Relaxed surfaces of MgO (P63/mmc)

Miller indices refer to the conventional cell with roughly a = 3.5 Å, c = 4.2 Å. A slab's termination, or an adsorbate's site, needn't be the most stable one. Unless it was free, the lattice is the bulk crystal's, which may come from another functional.

A (0001) slab (8 Mg and 8 O atoms), relaxed in r2SCAN:
16
Lattice="3.4843 0 0 -1.7422 3.0175 0 0 0 28.9699" pbc="T T F"
O 1.742 1.006 7.133
Mg 0 2.012 7.188
Mg 1.742 1.006 9.247
O 0 2.012 9.257
O 1.742 1.006 11.345
Mg 0 2.012 11.346
Mg 1.742 1.006 13.438
O 0 2.012 13.439
O 1.742 1.006 15.531
Mg 0 2.012 15.532
Mg 1.742 1.006 17.624
O 0 2.012 17.625
O 1.742 1.006 19.713
Mg 0 2.012 19.723
Mg 1.742 1.006 21.782
O 0 2.012 21.837
